Relaxed surfaces of Ca2Y3Te6 (C2/m)

Miller indices refer to the conventional cell with roughly a = 7.6 Å, b = 13.1 Å, c = 7.8 Å, beta = 109.0°. A slab's termination, or an adsorbate's site, needn't be the most stable one. Unless it was free, the lattice is the bulk crystal's, which may come from another functional.

A (10-1) slab with Te4Y beyond the crystal's formula (14 Ca, 46 Te and 22 Y atoms), relaxed in r2SCAN+rVV10:
82
Lattice="13.0521 0 0 0 17.6769 0 0 0 24.6537" pbc="T T F"
Te 12.803 6.619 7.071
Te 0.075 15.409 7.155
Te 8.519 6.475 7.515
Te 4.339 15.444 7.541
Te 8.737 15.424 7.548
Te 4.373 2.417 7.648
Ca 10.839 8.752 7.579
Te 8.75 11.226 7.603
Te 13.039 11.173 7.649
Ca 2.246 0.111 7.674
Te 8.884 2.178 7.716
Te 13.016 2.22 7.676
Te 4.361 11.232 7.656
Y 6.745 4.094 7.844
Y 11.001 4.564 7.803
Ca 10.991 17.58 7.778
Y 2.186 13.306 7.85
Y 6.507 13.327 7.859
Y 10.946 13.365 7.86
Ca 8.674 6.69 10.643
Y 0.067 2.333 10.711
Y 4.287 2.318 10.683
Te 2.146 4.489 10.715
Y 0.031 11.051 10.718
Y 4.299 11.076 10.686
Y 8.697 11.095 10.68
Ca 4.359 15.576 10.674
Ca 8.702 15.566 10.684
Te 2.146 0.079 10.811
Te 6.541 0.138 10.836
Y 8.771 2.244 10.817
Te 6.529 4.434 10.801
Te 10.911 4.481 10.847
Te 2.147 8.938 10.825
Te 6.498 8.94 10.778
Te 10.875 8.914 10.752
Te 2.134 13.326 10.831
Te 10.906 13.302 10.829
Te 10.942 0.08 10.892
Ca 4.252 6.71 10.891
Te 6.522 13.291 10.854
Te 4.379 2.308 13.829
Ca 2.274 4.536 13.763
Te 8.667 6.765 13.807
Y 10.808 9.002 13.837
Te 13.037 11.108 13.817
Te 4.38 11.167 13.842
Te 8.636 11.166 13.761
Te 0.004 15.632 13.799
Te 4.392 15.597 13.823
Te 8.672 15.621 13.825
Y 6.495 0.195 13.936
Te 0.028 2.306 13.876
Te 8.703 2.332 13.902
Te 4.38 6.757 13.938
Te 13.05 6.812 13.853
Y 6.459 8.913 13.943
Y 2.228 0.17 13.968
Y 10.882 0.151 13.974
Ca 10.904 4.556 14.011
Y 2.239 8.928 13.971
Ca 2.167 13.347 13.98
Ca 10.876 13.357 13.97
Y 12.833 7.153 16.81
Y 0.019 15.596 16.795
Y 4.34 15.617 16.804
Y 8.632 15.558 16.794
Y 8.577 6.682 16.851
Te 10.694 9.069 16.938
Ca 8.587 11.343 16.876
Te 2.165 0.014 16.998
Te 6.54 0.073 17.005
Te 2.153 8.829 17.006
Te 6.563 9.026 16.978
Ca 4.28 11.135 16.98
Te 10.828 0.02 17.051
Ca 8.739 2.494 17.075
Te 11.059 4.771 17.139
Te 2.187 13.479 17.113
Te 10.841 13.499 17.105
Te 6.451 13.514 17.498
Te 6.775 4.627 17.583

A (10-1) slab with Te16Y9 beyond the crystal's formula (10 Ca, 46 Te and 24 Y atoms), relaxed in r2SCAN+rVV10:
80
Lattice="13.0521 0 0 0 17.6769 0 0 0 24.6537" pbc="T T F"
Te 0.018 6.387 7.084
Te 12.987 15.515 7.11
Te 4.515 6.408 7.432
Te 4.317 11.339 7.54
Te 8.696 11.336 7.544
Te 8.85 2.616 7.639
Te 13.02 11.302 7.591
Te 4.317 15.504 7.583
Te 8.688 15.551 7.581
Ca 10.83 0.036 7.791
Te 0.066 2.22 7.833
Te 4.158 2.163 7.764
Y 2.115 13.377 7.814
Y 6.513 13.381 7.822
Y 10.876 13.389 7.813
Y 6.263 4.129 7.938
Y 2.166 4.593 7.872
Ca 2.1 17.546 7.876
Y 11.203 4.474 8.109
Ca 4.393 6.754 10.542
Y 8.764 11.029 10.546
Y 4.322 11.085 10.532
Te 6.532 8.985 10.625
Y 13 10.991 10.585
Te 2.172 8.931 10.674
Te 10.86 8.902 10.7
Ca 4.371 15.561 10.725
Ca 8.692 15.572 10.719
Te 6.495 4.433 10.84
Te 2.125 13.308 10.795
Te 6.54 13.282 10.82
Te 10.897 13.315 10.796
Te 10.88 0.121 10.903
Te 6.553 0.164 10.893
Y 4.322 2.256 10.94
Te 2.161 4.483 10.894
Te 2.134 0.082 10.961
Y 13.025 2.309 11.008
Y 8.766 2.4 10.95
Te 10.96 4.501 11.004
Te 8.618 6.746 13.65
Y 6.554 8.937 13.645
Y 10.812 8.847 13.703
Y 2.204 8.99 13.713
Te 4.392 11.164 13.692
Te 0.031 6.813 13.814
Te 4.365 6.763 13.76
Te 8.698 11.125 13.75
Te 13.025 11.082 13.76
Te 13.039 15.641 13.834
Ca 2.155 13.362 13.928
Ca 10.886 13.351 13.935
Te 4.401 15.615 13.859
Te 8.681 15.608 13.857
Te 4.354 2.315 13.98
Te 8.719 2.344 13.953
Te 13.046 2.261 14.029
Y 2.204 0.161 14.121
Y 10.814 0.217 14.108
Y 6.579 0.255 14.069
Ca 2.133 4.492 14.112
Y 8.376 6.773 16.545
Y 0.264 7.117 16.715
Y 4.36 6.653 16.782
Te 6.46 9.027 16.82
Ca 4.426 11.377 16.778
Y 0.013 15.542 16.832
Y 4.411 15.546 16.84
Y 8.702 15.534 16.841
Te 2.368 9.083 16.889
Ca 8.748 11.21 16.862
Te 10.728 8.63 17.014
Te 2.209 13.419 17.07
Te 10.89 13.372 17.073
Te 2.209 17.584 17.114
Te 6.558 17.621 17.062
Te 10.882 17.587 17.11
Te 2.011 4.838 17.221
Te 6.591 13.408 17.544
Te 6.508 4.859 17.569

A (10-1) slab with Te10Y6 beyond the crystal's formula (4 Ca, 22 Te and 12 Y atoms), relaxed in r2SCAN+rVV10:
38
Lattice="8.8384 0 0 0 13.0521 0 0 0 24.6537" pbc="T T F"
Te 6.092 0 7.49
Te 2.336 4.317 7.47
Te 2.336 8.735 7.47
Te 6.682 4.518 7.785
Te 6.682 8.535 7.785
Y 4.597 2.534 7.891
Y 4.371 6.526 7.894
Y 4.597 10.518 7.891
Y 6.608 0 10.552
Ca 2.082 4.303 10.566
Ca 2.082 8.749 10.566
Te 8.713 2.149 10.749
Te 8.713 10.903 10.749
Te 4.39 2.171 10.841
Y 6.609 4.367 10.824
Y 6.609 8.685 10.824
Te 4.39 10.881 10.841
Te 4.346 6.526 10.921
Te 8.759 6.526 10.962
Te 2.085 0 13.733
Te 6.51 0 13.692
Y 8.66 2.159 13.83
Te 2.041 4.355 13.812
Te 2.041 8.697 13.812
Y 8.66 10.893 13.83
Te 6.556 4.377 13.904
Te 6.556 8.675 13.904
Ca 4.349 2.223 14.088
Y 8.661 6.526 14.101
Ca 4.349 10.829 14.088
Y 2.06 0 16.76
Y 1.834 3.992 16.762
Y 1.834 9.06 16.762
Te 8.587 2.008 16.869
Te 8.587 11.044 16.869
Te 4.095 2.209 17.184
Te 0.339 6.526 17.164
Te 4.095 10.843 17.184

A (10-1) slab with Te14Y6 beyond the crystal's formula (12 Ca, 50 Te and 24 Y atoms), relaxed in r2SCAN+rVV10:
86
Lattice="13.0521 0 0 0 17.6769 0 0 0 30.7461" pbc="T T F"
Te 6.554 3.522 8.735
Te 6.462 13.177 10.111
Te 2.279 4.392 10.556
Te 10.901 4.392 10.56
Te 2.175 13.281 10.607
Te 10.856 13.303 10.591
Te 2.297 0.191 10.68
Te 10.886 0.195 10.708
Ca 4.311 6.747 10.737
Te 6.504 9.002 10.721
Te 2.177 9.053 10.665
Te 10.806 9.09 10.683
Te 6.59 0.051 10.84
Y 4.53 2.339 10.813
Y 8.725 2.342 10.78
Y 13.006 2.319 10.845
Ca 4.456 15.445 10.751
Y 4.384 11.214 10.866
Y 12.936 11.205 10.856
Y 8.69 11.278 10.851
Te 6.615 4.618 11.266
Ca 10.818 4.595 13.626
Y 2.209 0.132 13.712
Y 10.822 0.083 13.718
Ca 2.185 4.542 13.683
Y 10.793 8.928 13.694
Y 2.152 8.989 13.726
Ca 2.159 13.395 13.709
Ca 10.824 13.46 13.653
Y 6.582 0.089 13.835
Te 0.005 6.822 13.78
Y 6.558 8.93 13.766
Te 0.008 2.291 13.865
Te 4.385 2.289 13.9
Te 8.692 2.298 13.89
Te 4.331 6.816 13.879
Te 8.638 6.786 13.898
Te 13.018 11.143 13.874
Te 4.37 11.155 13.876
Te 8.637 11.179 13.874
Te 4.366 15.612 13.903
Te 8.67 15.62 13.945
Te 0.026 15.657 13.863
Te 10.94 0.173 16.848
Te 2.141 4.67 16.846
Te 2.16 9.024 16.843
Te 10.908 9.015 16.801
Te 2.195 0.143 16.867
Te 6.518 4.668 16.881
Te 10.887 4.661 16.856
Y 12.997 6.87 16.911
Te 6.5 8.979 16.883
Te 2.156 13.48 16.87
Te 6.56 13.493 16.873
Te 10.941 13.456 16.872
Te 6.521 0.137 16.966
Y 4.317 6.827 17.034
Y 8.756 6.876 17.028
Ca 4.367 11.241 17.037
Y 4.374 15.647 17.02
Y 13.02 15.706 16.98
Ca 4.342 2.418 17.064
Ca 8.76 2.364 17.12
Ca 8.754 11.176 17.093
Y 8.786 15.708 17.053
Te 12.963 2.341 19.481
Y 1.996 4.62 19.934
Y 6.572 4.64 19.901
Te 12.989 6.908 19.906
Y 2.142 13.422 19.88
Y 6.642 13.431 19.89
Y 10.888 13.358 19.895
Ca 2.215 0.212 20.009
Y 10.853 4.617 19.966
Te 8.692 6.764 20.038
Ca 2.07 9.191 19.995
Te 0.022 15.634 20.025
Te 4.229 6.768 20.066
Te 4.351 11.355 20.139
Te 8.772 15.546 20.063
Te 4.349 15.583 20.081
Te 4.247 2.567 20.191
Te 8.678 2.567 20.187
Te 8.722 11.333 20.155
Te 0.064 11.458 20.635
Te 13.025 3.437 22.011

A (10-1) slab with H added as an adsorbate (6 Ca, 1 H, 18 Te and 9 Y atoms), relaxed in RPBE with the first 22 atoms held:
34
Lattice="9.0345 0 0 0 13.2924 0 0 0 21.7035" pbc="T T F"
Te 2.344 0 5.858
Te 2.384 4.407 6.345
Te 2.384 8.886 6.345
Te 6.711 0 6.355
Ca 0.048 2.255 6.443
Te 6.609 4.362 6.426
Te 6.609 8.93 6.426
Ca 0.048 11.037 6.443
Y 4.445 2.171 6.697
Y 4.445 11.121 6.697
Y 4.505 6.646 6.751
Te 8.868 6.646 9.444
Te 8.935 2.16 9.525
Te 8.935 11.132 9.525
Y 6.686 0 9.602
Ca 2.168 4.444 9.602
Y 6.686 4.377 9.602
Ca 2.168 8.849 9.602
Y 6.686 8.915 9.602
Te 4.437 2.16 9.678
Te 4.437 11.132 9.678
Te 4.503 6.646 9.759
Y 8.988 2.149 12.517
Y 8.896 6.66 12.464
Te 6.727 8.846 12.7
Te 6.666 0.035 12.758
Ca 4.322 2.271 12.794
Te 6.813 4.349 12.758
Te 1.982 4.413 12.833
Te 2.032 8.82 12.823
Ca 4.328 11.024 12.807
Y 8.952 11.065 12.947
Te 2.093 0.048 13.3
H 8.451 11.065 14.858

A (10-1) slab with H added as an adsorbate (6 Ca, 1 H, 18 Te and 9 Y atoms), relaxed in RPBE with the first 22 atoms held:
34
Lattice="9.0345 0 0 0 13.2924 0 0 0 21.7035" pbc="T T F"
Te 2.344 0 5.858
Te 2.384 4.407 6.345
Te 2.384 8.886 6.345
Te 6.711 0 6.355
Ca 0.048 2.255 6.443
Te 6.609 4.362 6.426
Te 6.609 8.93 6.426
Ca 0.048 11.037 6.443
Y 4.445 2.171 6.697
Y 4.445 11.121 6.697
Y 4.505 6.646 6.751
Te 8.868 6.646 9.444
Te 8.935 2.16 9.525
Te 8.935 11.132 9.525
Y 6.686 0 9.602
Ca 2.168 4.444 9.602
Y 6.686 4.377 9.602
Ca 2.168 8.849 9.602
Y 6.686 8.915 9.602
Te 4.437 2.16 9.678
Te 4.437 11.132 9.678
Te 4.503 6.646 9.759
H 6.911 1.247 11.25
Y 8.533 1.835 12.457
Y 8.885 6.483 12.474
Y 8.849 11.024 12.584
Te 6.646 4.294 12.739
Te 6.733 8.767 12.714
Ca 4.281 2.031 12.785
Te 1.782 4.123 12.798
Te 1.908 8.769 12.841
Ca 4.244 10.923 12.849
Te 1.915 13.157 13.257
Te 6.571 12.916 13.614

A (10-1) slab with H added as an adsorbate (6 Ca, 1 H, 18 Te and 9 Y atoms), relaxed in RPBE with the first 22 atoms held:
34
Lattice="9.0345 0 0 0 13.2924 0 0 0 21.7035" pbc="T T F"
Te 2.344 0 5.858
Te 2.384 4.407 6.345
Te 2.384 8.886 6.345
Te 6.711 0 6.355
Ca 0.048 2.255 6.443
Te 6.609 4.362 6.426
Te 6.609 8.93 6.426
Ca 0.048 11.037 6.443
Y 4.445 2.171 6.697
Y 4.445 11.121 6.697
Y 4.505 6.646 6.751
Te 8.868 6.646 9.444
Te 8.935 2.16 9.525
Te 8.935 11.132 9.525
Y 6.686 0 9.602
Ca 2.168 4.444 9.602
Y 6.686 4.377 9.602
Ca 2.168 8.849 9.602
Y 6.686 8.915 9.602
Te 4.437 2.16 9.678
Te 4.437 11.132 9.678
Te 4.503 6.646 9.759
H 0.099 0 11.632
Y 9.016 1.881 12.528
Y 8.862 6.646 12.465
Y 9.016 11.411 12.528
Te 6.845 4.269 12.736
Te 6.845 9.023 12.736
Te 1.915 4.352 12.809
Te 1.915 8.941 12.809
Te 6.498 0 12.902
Ca 4.269 2.277 12.854
Ca 4.269 11.015 12.854
Te 2.134 0 13.866

A (10-1) slab with OH added as an adsorbate (6 Ca, 1 H, 1 O, 18 Te and 9 Y atoms), relaxed in RPBE with the first 22 atoms held:
35
Lattice="9.0345 0 0 0 13.2924 0 0 0 21.7035" pbc="T T F"
Te 2.344 0 5.858
Te 2.384 4.407 6.345
Te 2.384 8.886 6.345
Te 6.711 0 6.355
Ca 0.048 2.255 6.443
Te 6.609 4.362 6.426
Te 6.609 8.93 6.426
Ca 0.048 11.037 6.443
Y 4.445 2.171 6.697
Y 4.445 11.121 6.697
Y 4.505 6.646 6.751
Te 8.868 6.646 9.444
Te 8.935 2.16 9.525
Te 8.935 11.132 9.525
Y 6.686 0 9.602
Ca 2.168 4.444 9.602
Y 6.686 4.377 9.602
Ca 2.168 8.849 9.602
Y 6.686 8.915 9.602
Te 4.437 2.16 9.678
Te 4.437 11.132 9.678
Te 4.503 6.646 9.759
Y 8.962 2.165 12.514
Y 8.962 11.127 12.514
Te 6.738 4.271 12.718
Te 6.738 9.021 12.718
Te 6.682 0 12.827
Ca 4.297 2.229 12.788
Te 2.012 4.334 12.795
Te 2.012 8.959 12.795
Ca 4.297 11.063 12.788
Y 8.87 6.646 12.991
Te 1.999 0 13.402
O 8.796 6.646 14.977
H 8.749 6.652 15.938

A (10-1) slab with OH added as an adsorbate (6 Ca, 1 H, 1 O, 18 Te and 9 Y atoms), relaxed in RPBE with the first 22 atoms held:
35
Lattice="9.0345 0 0 0 13.2924 0 0 0 21.7035" pbc="T T F"
Te 2.344 0 5.858
Te 2.384 4.407 6.345
Te 2.384 8.886 6.345
Te 6.711 0 6.355
Ca 0.048 2.255 6.443
Te 6.609 4.362 6.426
Te 6.609 8.93 6.426
Ca 0.048 11.037 6.443
Y 4.445 2.171 6.697
Y 4.445 11.121 6.697
Y 4.505 6.646 6.751
Te 8.868 6.646 9.444
Te 8.935 2.16 9.525
Te 8.935 11.132 9.525
Y 6.686 0 9.602
Ca 2.168 4.444 9.602
Y 6.686 4.377 9.602
Ca 2.168 8.849 9.602
Y 6.686 8.915 9.602
Te 4.437 2.16 9.678
Te 4.437 11.132 9.678
Te 4.503 6.646 9.759
O 7.16 4.91 11.682
Y 8.66 6.369 12.44
H 6.787 4.425 12.481
Y 8.939 10.993 12.523
Te 6.607 13.04 12.712
Y 8.817 2.04 12.763
Te 1.889 4.28 12.809
Te 1.89 8.72 12.809
Te 6.731 8.82 12.756
Ca 4.199 10.861 12.785
Ca 4.32 2.108 13.068
Te 1.938 13.159 13.438
Te 6.803 3.316 14.55

A (10-1) slab (6 Ca, 18 Te and 9 Y atoms), relaxed in RPBE with the first 22 atoms held:
33
Lattice="9.0345 0 0 0 13.2924 0 0 0 21.7035" pbc="T T F"
Te 2.344 0 5.858
Te 2.384 4.407 6.345
Te 2.384 8.886 6.345
Te 6.711 0 6.355
Ca 0.048 2.255 6.443
Te 6.609 4.362 6.426
Te 6.609 8.93 6.426
Ca 0.048 11.037 6.443
Y 4.445 2.171 6.697
Y 4.445 11.121 6.697
Y 4.505 6.646 6.751
Te 8.868 6.646 9.444
Te 8.935 2.16 9.525
Te 8.935 11.132 9.525
Y 6.686 0 9.602
Ca 2.168 4.444 9.602
Y 6.686 4.377 9.602
Ca 2.168 8.849 9.602
Y 6.686 8.915 9.602
Te 4.437 2.16 9.678
Te 4.437 11.132 9.678
Te 4.503 6.646 9.759
Y 8.881 6.646 12.449
Y 8.918 2.165 12.508
Y 8.918 11.127 12.508
Ca 4.3 2.264 12.761
Te 6.764 4.362 12.779
Te 6.764 8.93 12.779
Ca 4.3 11.029 12.761
Te 6.657 0 12.862
Te 1.958 4.398 12.856
Te 1.958 8.894 12.856
Te 2.004 0 13.329

A (131) slab with H added as an adsorbate (6 Ca, 1 H, 18 Te and 9 Y atoms), relaxed in RPBE with the first 22 atoms held:
34
Lattice="10.0662 0 0 4.225 11.937 0 0 0 21.7032" pbc="T T F"
Te 9.423 3.372 5.901
Te 7.471 7.315 6.33
Te 5.468 11.368 6.339
Te 5.528 1.523 6.394
Te 3.599 5.453 6.393
Te 11.779 9.414 6.427
Ca 2.404 2.386 6.45
Ca 10.517 6.408 6.466
Y 8.436 0.473 6.675
Y 6.586 4.4 6.691
Y 4.615 8.432 6.775
Te 8.727 10.45 9.415
Te 2.507 2.521 9.532
Te 10.697 6.418 9.55
Y 5.486 1.479 9.566
Y 3.611 5.444 9.637
Ca 7.65 7.435 9.603
Y 11.694 9.43 9.602
Ca 5.673 11.424 9.6
Te 8.467 0.504 9.654
Te 6.591 4.402 9.671
Te 4.596 8.41 9.788
Y 8.678 10.427 12.439
Y 10.675 6.432 12.544
Te 5.544 1.435 12.728
Te 3.538 5.465 12.734
Ca 8.642 0.516 12.773
Ca 6.621 4.536 12.8
Te 7.815 7.497 12.843
Te 11.581 9.432 12.754
Te 5.811 11.481 12.81
Y 2.476 2.52 12.94
Te 9.622 3.585 13.306
H 3.01 2.524 14.84

A (131) slab with H added as an adsorbate (6 Ca, 1 H, 18 Te and 9 Y atoms), relaxed in RPBE with the first 22 atoms held:
34
Lattice="10.0662 0 0 4.225 11.937 0 0 0 21.7032" pbc="T T F"
Te 9.423 3.372 5.901
Te 7.471 7.315 6.33
Te 5.468 11.368 6.339
Te 5.528 1.523 6.394
Te 3.599 5.453 6.393
Te 11.779 9.414 6.427
Ca 2.404 2.386 6.45
Ca 10.517 6.408 6.466
Y 8.436 0.473 6.675
Y 6.586 4.4 6.691
Y 4.615 8.432 6.775
Te 8.727 10.45 9.415
Te 2.507 2.521 9.532
Te 10.697 6.418 9.55
Y 5.486 1.479 9.566
Y 3.611 5.444 9.637
Ca 7.65 7.435 9.603
Y 11.694 9.43 9.602
Ca 5.673 11.424 9.6
Te 8.467 0.504 9.654
Te 6.591 4.402 9.671
Te 4.596 8.41 9.788
H 5.877 0.257 11.231
Y 8.868 10.945 12.38
Y 10.643 6.566 12.548
Y 2.494 2.63 12.591
Ca 8.442 0.69 12.75
Te 3.508 5.551 12.748
Te 11.622 9.56 12.748
Ca 6.654 4.738 12.848
Te 7.853 7.686 12.802
Te 5.812 11.679 12.811
Te 9.708 3.677 13.3
Te 5.368 1.871 13.568

A (131) slab with H added as an adsorbate (6 Ca, 1 H, 18 Te and 9 Y atoms), relaxed in RPBE with the first 22 atoms held:
34
Lattice="10.0662 0 0 4.225 11.937 0 0 0 21.7032" pbc="T T F"
Te 9.423 3.372 5.901
Te 7.471 7.315 6.33
Te 5.468 11.368 6.339
Te 5.528 1.523 6.394
Te 3.599 5.453 6.393
Te 11.779 9.414 6.427
Ca 2.404 2.386 6.45
Ca 10.517 6.408 6.466
Y 8.436 0.473 6.675
Y 6.586 4.4 6.691
Y 4.615 8.432 6.775
Te 8.727 10.45 9.415
Te 2.507 2.521 9.532
Te 10.697 6.418 9.55
Y 5.486 1.479 9.566
Y 3.611 5.444 9.637
Ca 7.65 7.435 9.603
Y 11.694 9.43 9.602
Ca 5.673 11.424 9.6
Te 8.467 0.504 9.654
Te 6.591 4.402 9.671
Te 4.596 8.41 9.788
H 7.315 8.664 11.279
Y 8.425 9.858 12.434
Y 2.572 2.406 12.523
Y 10.765 6.276 12.614
Te 11.523 9.333 12.703
Ca 8.604 0.374 12.757
Te 5.514 1.372 12.758
Te 3.607 5.311 12.802
Ca 6.751 4.406 12.853
Te 5.815 11.465 12.867
Te 9.798 3.347 13.215
Te 8.129 7.097 13.761

A (131) slab with H added as an adsorbate (6 Ca, 1 H, 18 Te and 9 Y atoms), relaxed in RPBE with the first 22 atoms held:
34
Lattice="10.0662 0 0 4.225 11.937 0 0 0 21.7032" pbc="T T F"
Te 9.423 3.372 5.901
Te 7.471 7.315 6.33
Te 5.468 11.368 6.339
Te 5.528 1.523 6.394
Te 3.599 5.453 6.393
Te 11.779 9.414 6.427
Ca 2.404 2.386 6.45
Ca 10.517 6.408 6.466
Y 8.436 0.473 6.675
Y 6.586 4.4 6.691
Y 4.615 8.432 6.775
Te 8.727 10.45 9.415
Te 2.507 2.521 9.532
Te 10.697 6.418 9.55
Y 5.486 1.479 9.566
Y 3.611 5.444 9.637
Ca 7.65 7.435 9.603
Y 11.694 9.43 9.602
Ca 5.673 11.424 9.6
Te 8.467 0.504 9.654
Te 6.591 4.402 9.671
Te 4.596 8.41 9.788
H 4.221 0.839 11.311
Y 8.866 10.848 12.394
Y 2.98 2.365 12.472
Y 10.799 6.461 12.555
Te 3.683 5.401 12.737
Te 11.675 9.517 12.713
Ca 8.789 0.621 12.821
Ca 6.921 4.628 12.834
Te 7.995 7.618 12.812
Te 5.934 11.541 12.9
Te 10.001 3.577 13.227
Te 5.874 1.655 13.532

A (131) slab with OH added as an adsorbate (6 Ca, 1 H, 1 O, 18 Te and 9 Y atoms), relaxed in RPBE with the first 22 atoms held:
35
Lattice="10.0662 0 0 4.225 11.937 0 0 0 21.7032" pbc="T T F"
Te 9.423 3.372 5.901
Te 7.471 7.315 6.33
Te 5.468 11.368 6.339
Te 5.528 1.523 6.394
Te 3.599 5.453 6.393
Te 11.779 9.414 6.427
Ca 2.404 2.386 6.45
Ca 10.517 6.408 6.466
Y 8.436 0.473 6.675
Y 6.586 4.4 6.691
Y 4.615 8.432 6.775
Te 8.727 10.45 9.415
Te 2.507 2.521 9.532
Te 10.697 6.418 9.55
Y 5.486 1.479 9.566
Y 3.611 5.444 9.637
Ca 7.65 7.435 9.603
Y 11.694 9.43 9.602
Ca 5.673 11.424 9.6
Te 8.467 0.504 9.654
Te 6.591 4.402 9.671
Te 4.596 8.41 9.788
Y 8.68 10.415 12.431
Y 2.466 2.502 12.516
Te 3.605 5.343 12.741
Te 11.606 9.533 12.709
Ca 8.627 0.512 12.76
Te 5.463 1.468 12.79
Ca 6.721 4.538 12.778
Te 7.786 7.513 12.805
Te 5.835 11.519 12.855
Y 10.733 6.494 13.203
Te 9.694 3.437 13.303
O 10.889 6.679 15.172
H 11.033 6.817 16.113

A (131) slab with OH added as an adsorbate (6 Ca, 1 H, 1 O, 18 Te and 9 Y atoms), relaxed in RPBE with the first 22 atoms held:
35
Lattice="10.0662 0 0 4.225 11.937 0 0 0 21.7032" pbc="T T F"
Te 9.423 3.372 5.901
Te 7.471 7.315 6.33
Te 5.468 11.368 6.339
Te 5.528 1.523 6.394
Te 3.599 5.453 6.393
Te 11.779 9.414 6.427
Ca 2.404 2.386 6.45
Ca 10.517 6.408 6.466
Y 8.436 0.473 6.675
Y 6.586 4.4 6.691
Y 4.615 8.432 6.775
Te 8.727 10.45 9.415
Te 2.507 2.521 9.532
Te 10.697 6.418 9.55
Y 5.486 1.479 9.566
Y 3.611 5.444 9.637
Ca 7.65 7.435 9.603
Y 11.694 9.43 9.602
Ca 5.673 11.424 9.6
Te 8.467 0.504 9.654
Te 6.591 4.402 9.671
Te 4.596 8.41 9.788
O 1.048 0.272 11.818
Y 10.803 6.338 12.54
H 5.679 11.584 12.479
Te 5.699 1.45 12.633
Y 8.904 10.371 12.636
Ca 8.924 0.471 12.683
Y 2.43 2.035 12.657
Ca 6.742 4.478 12.778
Te 3.546 5.091 12.753
Te 7.941 7.428 12.833
Te 11.784 9.354 12.77
Te 9.784 3.482 13.402
Te 6.984 11.606 14.568

A (131) slab (6 Ca, 18 Te and 9 Y atoms), relaxed in RPBE with the first 22 atoms held:
33
Lattice="10.0662 0 0 4.225 11.937 0 0 0 21.7032" pbc="T T F"
Te 9.423 3.372 5.901
Te 7.471 7.315 6.33
Te 5.468 11.368 6.339
Te 5.528 1.523 6.394
Te 3.599 5.453 6.393
Te 11.779 9.414 6.427
Ca 2.404 2.386 6.45
Ca 10.517 6.408 6.466
Y 8.436 0.473 6.675
Y 6.586 4.4 6.691
Y 4.615 8.432 6.775
Te 8.727 10.45 9.415
Te 2.507 2.521 9.532
Te 10.697 6.418 9.55
Y 5.486 1.479 9.566
Y 3.611 5.444 9.637
Ca 7.65 7.435 9.603
Y 11.694 9.43 9.602
Ca 5.673 11.424 9.6
Te 8.467 0.504 9.654
Te 6.591 4.402 9.671
Te 4.596 8.41 9.788
Y 8.706 10.426 12.43
Y 2.513 2.523 12.512
Y 10.728 6.451 12.53
Ca 8.644 0.514 12.735
Te 5.497 1.468 12.815
Ca 6.688 4.537 12.75
Te 3.567 5.4 12.818
Te 11.608 9.446 12.777
Te 7.853 7.49 12.861
Te 5.85 11.546 12.874
Te 9.737 3.55 13.293

A (10-1) slab with N added as an adsorbate (6 Ca, 1 N, 18 Te and 9 Y atoms), relaxed in RPBE with the first 22 atoms held:
34
Lattice="9.0345 0 0 0 13.2924 0 0 0 21.7035" pbc="T T F"
Te 2.344 0 5.858
Te 2.384 4.407 6.345
Te 2.384 8.886 6.345
Te 6.711 0 6.355
Ca 0.048 2.255 6.443
Te 6.609 4.362 6.426
Te 6.609 8.93 6.426
Ca 0.048 11.037 6.443
Y 4.445 2.171 6.697
Y 4.445 11.121 6.697
Y 4.505 6.646 6.751
Te 8.868 6.646 9.444
Te 8.935 2.16 9.525
Te 8.935 11.132 9.525
Y 6.686 0 9.602
Ca 2.168 4.444 9.602
Y 6.686 4.377 9.602
Ca 2.168 8.849 9.602
Y 6.686 8.915 9.602
Te 4.437 2.16 9.678
Te 4.437 11.132 9.678
Te 4.503 6.646 9.759
Y 8.914 6.647 12.459
Y 0.025 1.949 12.609
Y 0.023 11.343 12.608
Te 6.512 0 12.697
Ca 4.413 2.404 12.793
Te 1.973 4.379 12.83
Te 6.871 4.351 12.757
Te 1.972 8.915 12.83
Te 6.87 8.941 12.757
Ca 4.412 10.889 12.792
N 0.67 -0.001 13.242
Te 2.654 0.001 14

A (10-1) slab with N added as an adsorbate (6 Ca, 1 N, 18 Te and 9 Y atoms), relaxed in RPBE with the first 22 atoms held:
34
Lattice="9.0345 0 0 0 13.2924 0 0 0 21.7035" pbc="T T F"
Te 2.344 0 5.858
Te 2.384 4.407 6.345
Te 2.384 8.886 6.345
Te 6.711 0 6.355
Ca 0.048 2.255 6.443
Te 6.609 4.362 6.426
Te 6.609 8.93 6.426
Ca 0.048 11.037 6.443
Y 4.445 2.171 6.697
Y 4.445 11.121 6.697
Y 4.505 6.646 6.751
Te 8.868 6.646 9.444
Te 8.935 2.16 9.525
Te 8.935 11.132 9.525
Y 6.686 0 9.602
Ca 2.168 4.444 9.602
Y 6.686 4.377 9.602
Ca 2.168 8.849 9.602
Y 6.686 8.915 9.602
Te 4.437 2.16 9.678
Te 4.437 11.132 9.678
Te 4.503 6.646 9.759
N 7.198 6.646 10.65
Y 8.862 2.147 12.539
Y 8.388 6.646 12.478
Y 8.862 11.146 12.539
Te 6.562 0 12.784
Ca 4.123 2.256 12.791
Te 1.8 4.421 12.8
Te 1.8 8.871 12.8
Ca 4.123 11.036 12.791
Te 6.623 4.146 12.982
Te 6.623 9.146 12.982
Te 1.897 0 13.465

A (10-1) slab with N added as an adsorbate (6 Ca, 1 N, 18 Te and 9 Y atoms), relaxed in RPBE with the first 22 atoms held:
34
Lattice="9.0345 0 0 0 13.2924 0 0 0 21.7035" pbc="T T F"
Te 2.344 0 5.858
Te 2.384 4.407 6.345
Te 2.384 8.886 6.345
Te 6.711 0 6.355
Ca 0.048 2.255 6.443
Te 6.609 4.362 6.426
Te 6.609 8.93 6.426
Ca 0.048 11.037 6.443
Y 4.445 2.171 6.697
Y 4.445 11.121 6.697
Y 4.505 6.646 6.751
Te 8.868 6.646 9.444
Te 8.935 2.16 9.525
Te 8.935 11.132 9.525
Y 6.686 0 9.602
Ca 2.168 4.444 9.602
Y 6.686 4.377 9.602
Ca 2.168 8.849 9.602
Y 6.686 8.915 9.602
Te 4.437 2.16 9.678
Te 4.437 11.132 9.678
Te 4.503 6.646 9.759
N 7.489 0 11.535
Y 8.83 6.646 12.518
Y 8.248 1.714 12.583
Te 6.507 4.378 12.634
Te 6.507 8.914 12.634
Y 8.248 11.579 12.583
Te 1.644 4.273 12.76
Te 1.644 9.019 12.76
Ca 3.98 2.121 13.149
Ca 3.98 11.172 13.149
Te 1.626 0 13.581
Te 6.004 0 14.438
